Relaxed crystal structures

ZrGe4O10 (P-1), relaxed in r2SCAN:
{"group": "P-1", "cell": {"a": 4.51, "b": 5.368, "c": 12.638, "alpha": 78.47, "beta": 90.83, "gamma": 90.9}, "sites": [["Zr", "2i", 0.0067, 0.4065, 0.7977], ["Ge", "1a", 0, 0, 0], ["Ge", "1e", 0.5, 0.5, 0], ["Ge", "2i", 0.0018, 0.8094, 0.596], ["Ge", "2i", 0.5126, 0.2988, 0.5949], ["Ge", "2i", 0.4987, 0.0952, 0.2011], ["O", "2i", 0.2046, 0.3046, 0.9484], ["O", "2i", 0.1936, 0.4984, 0.3514], ["O", "2i", 0.2033, 0.7485, 0.7294], ["O", "2i", 0.2019, 0.933, 0.1338], ["O", "2i", 0.1975, 0.116, 0.5378], ["O", "2i", 0.3422, 0.2217, 0.7341], ["O", "2i", 0.3401, 0.4147, 0.1403], ["O", "2i", 0.3081, 0.6171, 0.5397], ["O", "2i", 0.288, 0.0076, 0.34], ["O", "2i", 0.2872, 0.8115, 0.9363]]}
